Relaxed structures from a DFT study of a C vacancy near the interface of SiO2 on the polar faces of 4H-SiC

They can include metastable forms and reference structures, such as a clean host or a free molecule. Learned potentials proposed many of the starting structures, and made any amorphous part.

A periodic cell (C90H8O63Si120, charge +1, net moment 1 μB), relaxed in HSE06:
281
Lattice="11.0972 0 0 -0.4268 11.089 0 -0.8096 0.6209 25.9901" pbc="T T T"
C 4.08 4.611 0.42
C 4.933 1.641 0.648
C 0.951 5.283 0.616
C 3.17 7.634 0.58
C 7.957 1.048 0.743
C 6.151 6.863 0.691
C 8.274 9.031 0.706
C 10.851 0.116 0.772
C 1.887 2.378 0.759
C 10.007 3.055 0.794
C 7.024 3.899 0.793
C 9.188 6.069 0.806
C 0.186 8.291 0.802
C 5.301 9.814 0.791
C 2.32 10.553 0.758
Si 2.737 5.827 0.921
Si 3.625 2.91 1.207
Si 5.715 5.137 1.274
Si 7.854 7.321 1.342
Si 4.866 8.076 1.316
Si 1.901 8.805 1.328
Si 7.032 10.326 1.273
Si 1.461 0.657 1.377
Si 6.592 2.18 1.358
Si 0.611 3.587 1.357
Si 8.734 4.324 1.391
Si -0.202 6.576 1.403
Si 9.983 9.501 1.374
Si 4.033 11.048 1.358
Si 9.632 1.368 1.499
C 6.589 2.162 3.243
C 3.616 2.953 3.151
C 0.636 3.644 3.249
C 5.666 5.127 3.189
C 7.883 7.316 3.229
C 4.848 8.059 3.213
C 1.932 8.772 3.227
C 7.03 10.312 3.193
C 4.033 11.055 3.24
C 1.476 0.665 3.26
C 9.608 1.397 3.334
C 8.724 4.367 3.264
C -0.162 6.549 3.272
C 10.007 9.518 3.257
Si 6.595 8.569 3.838
Si 6.172 0.437 3.867
Si 3.179 1.193 3.863
Si 0.218 1.898 3.922
Si 8.297 2.638 3.895
Si 5.309 3.395 3.854
Si 2.333 4.11 3.887
Si 10.439 4.849 3.897
Si 7.422 5.606 3.858
Si 4.449 6.365 3.914
Si 1.511 7.083 3.938
Si 9.601 7.802 3.885
Si 3.61 9.324 3.874
Si 0.621 10.017 3.885
Si 8.729 10.752 3.901
C 5.312 3.388 5.748
C 7.435 5.599 5.744
C 6.589 8.569 5.732
C 6.171 0.422 5.754
C 3.186 1.185 5.758
C 0.204 1.906 5.79
C 8.297 2.636 5.77
C 2.343 4.134 5.758
C 10.442 4.855 5.77
C 4.457 6.354 5.773
C 1.491 7.085 5.792
C 9.589 7.806 5.763
C 3.609 9.313 5.763
C 0.627 10.033 5.773
C 8.727 10.757 5.777
Si 1.484 0.676 6.408
Si 9.579 1.399 6.388
Si 6.588 2.141 6.385
Si 3.623 2.894 6.407
Si 0.628 3.633 6.397
Si 8.724 4.364 6.378
Si 5.737 5.108 6.385
Si 2.762 5.853 6.427
Si -0.227 6.579 6.393
Si 7.864 7.331 6.365
Si 4.889 8.089 6.395
Si 1.913 8.818 6.414
Si 10.013 9.534 6.402
Si 7.018 10.284 6.4
Si 4.041 11.037 6.399
C 8.73 4.363 8.248
C 7.862 7.338 8.235
C 1.481 0.677 8.291
C 9.579 1.396 8.254
C 6.582 2.132 8.26
C 3.615 2.892 8.292
C 0.645 3.635 8.263
C 5.727 5.116 8.254
C 2.76 5.847 8.3
C -0.213 6.586 8.255
C 4.888 8.074 8.275
C 1.91 8.806 8.29
C 10.013 9.539 8.28
C 7.015 10.285 8.285
C 4.036 11.029 8.288
Si 6.994 3.861 8.846
Si 9.16 6.12 8.834
Si 7.876 0.923 8.921
Si 1.91 2.406 8.934
Si 10.038 3.11 8.856
Si 4.037 4.612 8.936
Si 1.05 5.351 8.928
Si 6.167 6.839 8.899
Si 3.191 7.576 8.934
Si 0.198 8.307 8.911
Si 8.298 9.052 8.908
Si 5.311 9.794 8.933
Si 2.334 10.533 8.926
Si -0.663 11.272 8.912
Si 4.886 1.657 8.951
C 10.052 3.097 10.71
C 6.984 3.851 10.689
C 9.161 6.125 10.675
C 7.879 0.927 10.825
C 1.908 2.415 10.831
C 4.039 4.614 10.83
C 1.051 5.347 10.825
C 6.166 6.836 10.787
C 3.194 7.574 10.827
C 0.194 8.3 10.793
C 8.296 9.05 10.796
C 5.31 9.79 10.828
C 2.328 10.531 10.806
C -0.668 11.279 10.797
C 4.881 1.655 10.87
Si 8.733 4.358 11.099
Si 1.472 0.681 11.413
Si 5.774 5.097 11.397
Si -0.259 6.565 11.405
Si 7.883 7.304 11.394
Si 1.897 8.805 11.426
Si 10.013 9.547 11.399
Si 7.021 10.285 11.445
Si 9.587 1.43 11.46
Si 6.607 2.168 11.458
Si 3.601 2.905 11.509
Si 0.602 3.625 11.465
Si 2.765 5.848 11.463
Si 4.903 8.066 11.473
Si 4.022 11.003 11.488
C 8.74 4.34 12.819
C 1.475 0.681 13.265
C 5.819 5.084 13.271
C -0.285 6.534 13.298
C 7.902 7.271 13.283
C 1.877 8.799 13.293
C 10.016 9.561 13.263
C 7.02 10.283 13.328
C 9.583 1.455 13.43
C 6.621 2.18 13.383
C 0.563 3.628 13.409
C 2.785 5.862 13.36
C 4.92 8.058 13.407
C 4.019 10.982 13.403
C 3.582 2.924 13.461
Si 10.194 4.795 13.848
Si 7.64 5.439 13.796
Si 9.596 7.817 13.847
Si 8.356 2.884 13.878
Si 4.556 6.3 13.926
Si 1.421 7.075 13.898
Si 0.617 10.049 13.885
Si 8.729 10.777 13.932
Si 6.169 0.431 13.968
Si 3.161 1.15 13.964
Si 0.225 1.875 13.996
Si 5.349 3.417 13.964
Si 2.245 4.199 14.042
Si 6.665 8.529 13.963
Si 3.555 9.217 14.037
C 8.721 4.409 15.135
H 1.258 7.147 15.344
O 9.541 7.947 15.474
O 0.669 10.217 15.526
O 6.056 0.441 15.58
O 2.951 1.03 15.591
O 5.51 3.631 15.591
O 4.793 6.161 15.551
O 6.995 8.562 15.589
O 3.321 8.935 15.649
O 8.736 10.513 15.559
O 0.427 1.659 15.652
O 1.986 4.486 15.652
Si 8.489 9.004 16.128
Si 1.528 0.545 16.219
H 8.704 4.45 16.219
Si 5.178 4.913 16.522
Si 6.217 0.742 17.145
H 10.398 1.764 17.094
Si 2.39 5.133 17.09
O 2.433 6.747 17.084
Si 3.071 8.241 17.11
O 7.446 1.769 17.316
O 3.869 4.569 17.4
O 4.885 1.45 17.75
O 6.261 5.272 17.657
O 8.751 8.942 17.693
O 4.529 8.18 17.787
O 1.221 11.491 17.817
O 10.011 1.538 17.948
O 6.068 10.397 17.855
O 2.076 9.094 18.057
O 1.491 4.578 18.311
Si 8.6 2.152 18.377
O 8.708 3.773 18.5
Si 5.573 9.062 18.63
O 8.94 6.471 18.703
Si 8.383 7.978 18.931
Si 1.472 10.315 18.931
O 6.774 8.065 19.038
Si 4.544 2.21 19.142
O 2.981 2.595 19.262
Si 5.867 5.031 19.251
O 5.468 3.48 19.416
Si 8.686 5.065 19.476
Si 1.873 3.696 19.629
O 0.06 10.014 19.645
H 4.821 5.931 19.726
O 8.162 1.458 19.774
O 4.855 9.552 19.975
O 7.214 5.218 20.13
O 0.522 2.992 20.175
O 2.501 10.648 20.158
O 4.943 1.16 20.295
O 9.045 8.58 20.261
O 9.778 4.839 20.639
Si 4.05 10.755 20.659
O 2.423 4.65 20.849
Si 10.084 9.683 20.801
Si 8.669 1.155 21.267
Si -0.52 3.582 21.274
O 9.238 10.967 21.302
O 9.539 2.446 21.732
O 1.039 6.684 21.755
Si 1.645 5.23 22.147
O -0.238 9.016 22.062
O 7.349 0.923 22.203
O 4.521 10.654 22.21
O 0.408 4.204 22.473
Si 0.177 7.628 22.741
Si 5.625 11.503 23.048
O 9.934 6.805 23.188
O 2.553 5.474 23.471
O 5.217 1.523 23.846
O 1.139 7.908 24.031
O 8.742 4.465 24.108
O 4.185 3.682 24.183
O 9.738 2.046 24.338
O 5.102 6.005 24.278
O 3.939 8.193 24.253
O 6.689 8.246 24.293
O 2.369 10.136 24.301
O 6.169 10.643 24.295
O -0.004 11.276 24.344
O 2.622 1.607 24.389
Si 9.532 5.871 24.433
O 8.718 10.381 24.358
Si 3.724 5.153 24.535
Si 4.093 2.201 24.742
Si 2.439 8.582 24.716
Si 5.321 7.523 24.803
Si 7.322 9.675 24.837
Si 1.498 11.336 24.899
Si 9.626 11.644 24.895
Si 8.766 3.13 25.055
O -0.163 5.58 25.225
O 7.423 2.151 25.36
O 8.56 6.781 25.367
H 0.993 3.001 25.655
H 6.242 4.507 25.688
H -0.642 8.877 25.697
H 4.466 10.446 25.687

A periodic cell (C90H8O63Si120, charge +1, net moment 1 μB), relaxed in HSE06:
281
Lattice="11.0972 0 0 -0.4268 11.089 0 -0.8096 0.6209 25.9901" pbc="T T T"
C 4.088 4.642 0.424
Si 0.608 3.725 0.464
C 1.903 2.384 0.601
C 3.176 7.642 0.608
C 4.931 1.655 0.65
C 9.959 3.06 0.7
C 6.168 6.877 0.7
C 8.277 9.046 0.715
C 10.844 0.135 0.76
C 7.93 1.045 0.776
C 7.023 3.914 0.814
Si 2.739 5.852 0.791
C 9.258 6.051 0.802
C 0.189 8.285 0.833
C 5.295 9.828 0.794
C 2.31 10.576 0.75
Si 3.602 2.93 1.188
C 1.135 5.32 1.181
Si 1.445 0.708 1.349
Si 5.73 5.159 1.29
Si 7.893 7.322 1.331
Si 4.884 8.092 1.329
Si 1.89 8.832 1.339
Si 7.026 10.334 1.295
Si 6.583 2.197 1.384
Si 8.752 4.331 1.39
Si 9.986 9.518 1.382
Si 4.024 11.066 1.361
Si 9.637 1.404 1.476
Si -0.16 6.572 1.5
C 3.6 2.987 3.134
C 1.466 0.713 3.237
C 5.669 5.154 3.197
C 7.88 7.342 3.228
C 4.845 8.087 3.22
C 1.921 8.81 3.236
C 7.021 10.335 3.206
C 4.022 11.083 3.242
C 9.597 1.436 3.318
C 6.577 2.19 3.261
C 8.723 4.393 3.267
C 9.996 9.561 3.265
C 0.628 3.704 3.432
C -0.218 6.626 3.355
Si 6.591 8.593 3.844
Si 6.162 0.463 3.875
Si 3.166 1.23 3.857
Si 0.205 1.938 3.907
Si 8.292 2.671 3.899
Si 5.297 3.423 3.855
Si 2.336 4.16 3.896
Si 10.417 4.905 3.926
Si 7.424 5.632 3.862
Si 4.447 6.389 3.918
Si 9.573 7.857 3.921
Si 3.603 9.353 3.881
Si 0.609 10.066 3.882
Si 8.721 10.794 3.9
Si 1.457 7.148 3.969
C 5.304 3.417 5.75
C 6.582 8.597 5.739
C 6.163 0.45 5.76
C 3.178 1.218 5.756
C 0.196 1.934 5.792
C 8.292 2.667 5.776
C 2.353 4.17 5.775
C 10.425 4.895 5.802
C 7.429 5.63 5.75
C 4.448 6.384 5.776
C 1.486 7.118 5.811
C 9.571 7.852 5.793
C 3.603 9.343 5.769
C 0.62 10.069 5.773
C 8.719 10.794 5.778
Si 1.477 0.71 6.41
Si 9.573 1.431 6.393
Si 6.583 2.17 6.387
Si 3.619 2.925 6.415
Si 0.624 3.666 6.395
Si 8.714 4.393 6.392
Si 5.73 5.137 6.388
Si 2.76 5.883 6.441
Si -0.241 6.617 6.409
Si 7.853 7.362 6.381
Si 4.883 8.118 6.4
Si 1.907 8.854 6.423
Si 10.004 9.575 6.413
Si 7.012 10.313 6.403
Si 4.033 11.068 6.402
C 7.855 7.364 8.247
C 1.476 0.706 8.295
C 9.575 1.425 8.26
C 6.577 2.158 8.264
C 3.612 2.917 8.3
C 0.641 3.662 8.266
C 8.723 4.389 8.261
C 5.722 5.143 8.258
C 2.756 5.877 8.311
C -0.219 6.617 8.269
C 4.883 8.101 8.28
C 1.905 8.837 8.297
C 10.009 9.572 8.289
C 7.011 10.312 8.289
C 4.03 11.057 8.292
Si 9.154 6.146 8.843
Si -0.24 0.213 8.92
Si 7.873 0.95 8.925
Si 1.906 2.434 8.939
Si 10.036 3.137 8.861
Si 6.988 3.886 8.853
Si 4.032 4.638 8.943
Si 1.045 5.377 8.935
Si 6.16 6.864 8.907
Si 3.186 7.604 8.941
Si 0.193 8.338 8.92
Si 8.293 9.079 8.914
Si 5.307 9.821 8.936
Si 2.329 10.562 8.932
Si 4.883 1.683 8.957
C 10.051 3.12 10.716
C 6.98 3.873 10.695
C 9.158 6.147 10.683
C 7.878 0.95 10.83
C 1.906 2.438 10.837
C 4.037 4.635 10.836
C 1.049 5.369 10.832
C 6.162 6.857 10.794
C 3.192 7.598 10.833
C 0.191 8.324 10.8
C 8.294 9.072 10.8
C 5.308 9.813 10.832
C 2.325 10.554 10.811
C -0.67 11.303 10.805
C 4.88 1.677 10.875
Si 8.73 4.379 11.104
Si 1.47 0.704 11.421
Si 5.771 5.119 11.403
Si -0.261 6.587 11.409
Si 7.88 7.325 11.399
Si 1.894 8.828 11.431
Si 10.011 9.571 11.405
Si 7.021 10.306 11.448
Si 9.585 1.452 11.468
Si 6.605 2.189 11.464
Si 3.6 2.925 11.514
Si 0.6 3.646 11.471
Si 2.763 5.871 11.468
Si 4.901 8.088 11.478
Si 4.019 11.025 11.491
C 8.739 4.358 12.824
C 1.475 0.699 13.272
C 5.819 5.102 13.275
C -0.285 6.552 13.301
C 7.901 7.289 13.286
C 1.877 8.818 13.298
C 10.015 9.58 13.268
C 7.022 10.299 13.33
C 9.582 1.473 13.44
C 6.621 2.196 13.389
C 0.563 3.646 13.415
C 2.785 5.882 13.364
C 4.921 8.077 13.411
C 4.017 11.001 13.405
C 3.583 2.94 13.465
Si 7.639 5.457 13.8
Si 9.597 7.835 13.849
Si 8.356 2.902 13.885
Si 10.194 4.813 13.853
Si 4.558 6.318 13.93
Si 1.42 7.093 13.902
Si 0.617 10.066 13.889
Si 8.729 10.793 13.941
Si 6.169 0.444 13.965
Si 3.16 1.166 13.973
Si 0.225 1.892 14.005
Si 5.349 3.434 13.967
Si 2.249 4.215 14.039
Si 6.666 8.545 13.967
Si 3.556 9.235 14.04
C 8.72 4.429 15.14
H 1.255 7.164 15.348
O 9.546 7.958 15.475
O 0.668 10.226 15.531
O 6.058 0.428 15.576
O 2.951 1.039 15.601
O 5.513 3.643 15.594
O 2.002 4.492 15.649
O 4.803 6.178 15.554
O 6.998 8.571 15.593
O 8.735 10.522 15.568
O 0.432 1.67 15.662
O 3.328 8.952 15.652
Si 8.493 9.01 16.134
Si 1.528 0.55 16.23
H 8.703 4.469 16.225
Si 5.191 4.929 16.523
Si 6.239 0.712 17.139
H 10.414 1.752 17.09
Si 2.405 5.144 17.082
O 2.437 6.756 17.074
Si 3.084 8.244 17.107
O 7.463 1.745 17.302
O 3.884 4.591 17.405
O 6.28 5.278 17.657
O 8.762 8.926 17.698
O 4.909 1.404 17.757
O 4.545 8.165 17.778
O 6.107 10.366 17.838
O 1.211 11.477 17.829
O 10.024 1.502 17.937
O 2.094 9.091 18.064
O 1.504 4.577 18.294
Si 8.614 2.113 18.369
O 8.717 3.734 18.494
Si 5.596 9.041 18.619
O 8.955 6.436 18.682
Si 8.4 7.943 18.924
Si 1.48 10.301 18.941
O 6.79 8.039 19.039
Si 4.574 2.188 19.136
O 3.014 2.579 19.218
Si 5.894 5.014 19.249
O 5.504 3.457 19.391
Si 8.708 5.031 19.462
Si 1.904 3.675 19.59
H 4.846 5.902 19.743
O 0.088 9.969 19.683
O 8.178 1.397 19.757
O 4.872 9.55 19.954
O 0.555 2.946 20.105
O 7.242 5.194 20.128
O 2.516 10.645 20.159
O 4.956 1.155 20.311
O 9.074 8.517 20.262
O 9.81 4.791 20.613
Si 4.065 10.742 20.652
O 2.463 4.621 20.814
Si -0.995 9.618 20.826
Si -0.48 3.521 21.215
Si 8.691 1.1 21.251
O 9.244 10.899 21.312
O 9.586 2.385 21.684
O 1.06 6.63 21.763
Si 1.676 5.172 22.119
O -0.247 8.934 22.102
O 7.368 0.89 22.19
O 4.537 10.614 22.201
O 0.466 4.116 22.402
Si 0.173 7.534 22.764
Si 5.638 11.475 23.03
O 9.947 6.676 23.182
O 2.576 5.413 23.454
O 5.222 1.504 23.802
O 8.391 4.419 24.031
O 1.141 7.798 24.072
O 4.242 3.68 24.223
O 9.56 2.02 24.303
Si 9.452 5.661 24.331
O 5.109 6.023 24.27
O 3.941 8.211 24.278
O 6.729 8.217 24.33
O 2.274 10.092 24.282
O 6.175 10.614 24.282
O -0.021 11.389 24.325
O 2.674 1.572 24.361
O 8.738 10.359 24.365
Si 3.752 5.148 24.525
Si 4.131 2.183 24.741
Si 2.422 8.559 24.721
Si 5.331 7.532 24.817
Si 7.337 9.67 24.848
O -0.34 4.867 24.884
Si 1.48 11.345 24.887
Si 9.592 11.668 24.884
Si 8.561 3.103 24.994
O 7.261 2.126 25.373
O 8.734 6.695 25.378
H 1.253 2.776 25.527
H 6.235 4.523 25.709
H -0.657 8.832 25.73
H 4.471 10.457 25.69

A periodic cell (C90H8O63Si120), relaxed in HSE06:
281
Lattice="11.0972 0 0 -0.4268 11.089 0 -0.8096 0.6209 25.9901" pbc="T T T"
C 4.1 4.657 0.415
C 1.906 2.402 0.626
Si 0.61 3.748 0.567
C 3.204 7.693 0.588
C 4.937 1.674 0.655
C 9.948 3.075 0.714
Si 2.751 5.899 0.746
C 6.175 6.893 0.703
C 8.285 9.061 0.724
C 10.847 0.157 0.773
C 7.936 1.059 0.784
C 7.028 3.932 0.823
C 9.265 6.065 0.812
C 0.195 8.321 0.835
C 5.309 9.851 0.801
C 2.318 10.6 0.754
C 1.151 5.418 1.06
Si 3.601 2.95 1.195
Si 5.728 5.171 1.294
Si 7.902 7.33 1.335
Si 4.894 8.116 1.331
Si 1.902 8.851 1.336
Si 7.036 10.351 1.304
Si 1.45 0.729 1.367
Si 6.589 2.213 1.391
Si 8.756 4.344 1.409
Si 9.995 9.538 1.391
Si 4.032 11.083 1.364
Si 9.639 1.425 1.494
Si -0.142 6.6 1.488
C 3.597 2.978 3.143
C 5.653 5.163 3.202
C 7.889 7.341 3.232
C 4.856 8.096 3.223
C 1.929 8.813 3.235
C 7.027 10.337 3.215
C 4.029 11.085 3.246
C 1.466 0.707 3.253
C 9.594 1.431 3.334
C 6.575 2.197 3.268
C 0.602 3.654 3.332
C 8.722 4.393 3.281
C -0.191 6.605 3.35
C 10.002 9.555 3.274
Si 6.597 8.592 3.843
Si 6.166 0.467 3.876
Si 3.166 1.22 3.857
Si 0.208 1.965 3.909
Si 8.294 2.672 3.903
Si 5.286 3.43 3.857
Si 2.246 4.04 3.897
Si 10.458 4.857 3.91
Si 7.421 5.631 3.862
Si 4.403 6.399 3.906
Si 1.512 7.113 3.942
Si 9.596 7.837 3.915
Si 3.609 9.355 3.876
Si 0.618 10.06 3.882
Si 8.727 10.793 3.905
C 6.583 8.592 5.742
C 6.164 0.448 5.765
C 3.177 1.212 5.762
C 0.189 1.913 5.805
C 8.292 2.663 5.784
C 5.302 3.416 5.755
C 2.346 4.161 5.773
C 10.423 4.89 5.801
C 7.427 5.627 5.754
C 4.446 6.382 5.776
C 1.49 7.111 5.805
C 9.575 7.843 5.792
C 3.604 9.339 5.769
C 0.622 10.059 5.778
C 8.719 10.786 5.786
Si 1.47 0.702 6.41
Si 9.576 1.423 6.395
Si 6.583 2.169 6.386
Si 3.614 2.922 6.411
Si 0.615 3.653 6.383
Si 8.719 4.393 6.386
Si 5.726 5.138 6.382
Si 2.756 5.875 6.428
Si -0.236 6.606 6.397
Si 7.856 7.357 6.375
Si 4.882 8.111 6.394
Si 1.907 8.842 6.415
Si 10.006 9.566 6.408
Si 7.012 10.308 6.401
Si 4.032 11.064 6.399
C 7.855 7.359 8.248
C 1.477 0.698 8.301
C 9.57 1.418 8.267
C 6.575 2.154 8.268
C 3.61 2.912 8.302
C 0.638 3.655 8.267
C 8.721 4.384 8.264
C 5.72 5.138 8.259
C 2.754 5.869 8.309
C -0.218 6.612 8.268
C 4.882 8.095 8.281
C 1.905 8.83 8.297
C 10.009 9.565 8.291
C 7.01 10.307 8.293
C 4.03 11.051 8.295
Si 6.987 3.882 8.849
Si 9.156 6.14 8.838
Si 7.871 0.945 8.924
Si 1.902 2.428 8.935
Si 10.034 3.131 8.858
Si 4.03 4.633 8.937
Si 1.043 5.369 8.927
Si 6.16 6.859 8.901
Si 3.185 7.596 8.934
Si 0.194 8.33 8.915
Si 8.293 9.073 8.91
Si 5.306 9.815 8.933
Si 2.328 10.554 8.929
Si -0.668 11.296 8.917
Si 4.88 1.678 8.953
C 10.049 3.114 10.717
C 6.979 3.868 10.696
C 9.158 6.142 10.682
C 7.875 0.944 10.833
C 1.904 2.432 10.838
C 4.036 4.63 10.837
C 1.048 5.363 10.831
C 6.162 6.852 10.794
C 3.19 7.591 10.833
C 0.191 8.318 10.801
C 8.293 9.067 10.802
C 5.306 9.807 10.834
C 2.325 10.548 10.814
C -0.671 11.297 10.807
C 4.878 1.671 10.877
Si 8.729 4.374 11.1
Si 1.469 0.698 11.418
Si 5.769 5.113 11.399
Si -0.261 6.582 11.405
Si 7.879 7.32 11.394
Si 1.894 8.822 11.428
Si 10.01 9.565 11.402
Si 7.019 10.3 11.446
Si 9.584 1.447 11.464
Si 6.603 2.184 11.46
Si 3.598 2.92 11.51
Si 0.599 3.641 11.466
Si 2.761 5.865 11.463
Si 4.899 8.082 11.473
Si 4.018 11.02 11.489
C 8.738 4.353 12.823
C 1.474 0.693 13.273
C 5.817 5.096 13.275
C -0.287 6.546 13.301
C 7.9 7.284 13.286
C 1.876 8.812 13.299
C 10.014 9.574 13.269
C 7.021 10.293 13.331
C 9.581 1.467 13.441
C 6.619 2.191 13.39
C 0.561 3.64 13.416
C 2.784 5.876 13.363
C 4.919 8.071 13.411
C 4.016 10.995 13.407
C 3.581 2.935 13.467
Si 7.638 5.452 13.797
Si 9.595 7.828 13.846
Si 8.354 2.897 13.882
Si 10.192 4.808 13.851
Si 4.556 6.313 13.927
Si 1.419 7.087 13.899
Si 0.615 10.06 13.888
Si 8.727 10.787 13.939
Si 6.168 0.439 13.964
Si 3.158 1.16 13.972
Si 0.224 1.887 14.003
Si 5.347 3.428 13.966
Si 2.247 4.209 14.037
Si 6.665 8.54 13.964
Si 3.554 9.23 14.038
C 8.718 4.423 15.139
H 1.255 7.158 15.345
O 9.543 7.951 15.475
O 0.666 10.22 15.531
O 6.062 0.425 15.577
O 2.949 1.032 15.602
O 5.511 3.639 15.595
O 2 4.488 15.65
O 4.8 6.174 15.554
O 6.995 8.565 15.593
O 8.734 10.515 15.568
O 0.43 1.664 15.663
O 3.326 8.949 15.653
Si 8.49 9.003 16.131
Si 1.526 0.543 16.229
H 8.701 4.462 16.224
Si 5.19 4.925 16.521
Si 6.236 0.713 17.139
H 10.409 1.75 17.084
Si 2.403 5.141 17.081
O 2.435 6.753 17.076
Si 3.081 8.242 17.106
O 7.46 1.743 17.309
O 3.883 4.588 17.405
O 4.905 1.41 17.748
O 6.277 5.275 17.656
O 8.758 8.921 17.696
O 4.542 8.163 17.777
O 6.098 10.367 17.843
O 1.209 11.47 17.829
O 10.023 1.504 17.933
O 2.093 9.087 18.066
O 1.502 4.575 18.294
Si 8.615 2.111 18.375
O 8.715 3.732 18.499
Si 5.59 9.04 18.621
O 8.95 6.435 18.687
Si 8.396 7.942 18.925
Si 1.477 10.297 18.945
O 6.785 8.037 19.037
Si 4.568 2.187 19.13
O 3.007 2.578 19.215
Si 5.89 5.012 19.248
O 5.496 3.456 19.389
Si 8.706 5.029 19.47
Si 1.901 3.676 19.594
H 4.844 5.903 19.739
O 0.085 9.964 19.684
O 8.184 1.394 19.761
O 4.864 9.543 19.956
O 0.55 2.95 20.105
O 7.237 5.191 20.128
O 2.515 10.643 20.161
O 4.956 1.149 20.296
O 9.066 8.521 20.259
O 9.808 4.793 20.618
Si 4.066 10.741 20.657
O 2.466 4.619 20.812
Si -0.996 9.613 20.833
Si -0.478 3.525 21.225
Si 8.692 1.101 21.261
O 9.245 10.899 21.313
O 9.589 2.386 21.684
O 1.071 6.629 21.76
Si 1.687 5.174 22.126
O -0.251 8.922 22.098
O 7.365 0.895 22.188
O 4.545 10.621 22.199
O 0.474 4.117 22.402
Si 0.198 7.535 22.778
Si 5.641 11.481 23.043
O 9.995 6.664 23.221
O 2.593 5.409 23.451
O 5.215 1.503 23.807
O 8.396 4.427 24.027
O 1.193 7.842 24.043
O 4.278 3.695 24.215
O 9.558 2.029 24.306
O 5.109 6.051 24.261
O 6.749 8.23 24.336
O 3.974 8.261 24.266
O 2.295 10.144 24.268
O 6.187 10.619 24.283
O -0.015 11.409 24.331
O 2.672 1.615 24.366
Si 9.482 5.643 24.368
O 8.748 10.376 24.372
Si 3.768 5.157 24.535
Si 2.456 8.612 24.716
Si 4.137 2.206 24.751
Si 5.344 7.553 24.822
Si 10.026 0.598 24.901
O -0.352 4.802 24.924
Si 7.351 9.682 24.861
Si 1.487 11.38 24.895
Si 8.573 3.122 25.008
O 7.268 2.137 25.379
O 8.733 6.686 25.386
H 1.23 2.821 25.544
H 6.246 4.539 25.719
H -0.655 8.86 25.733
H 4.485 10.478 25.697
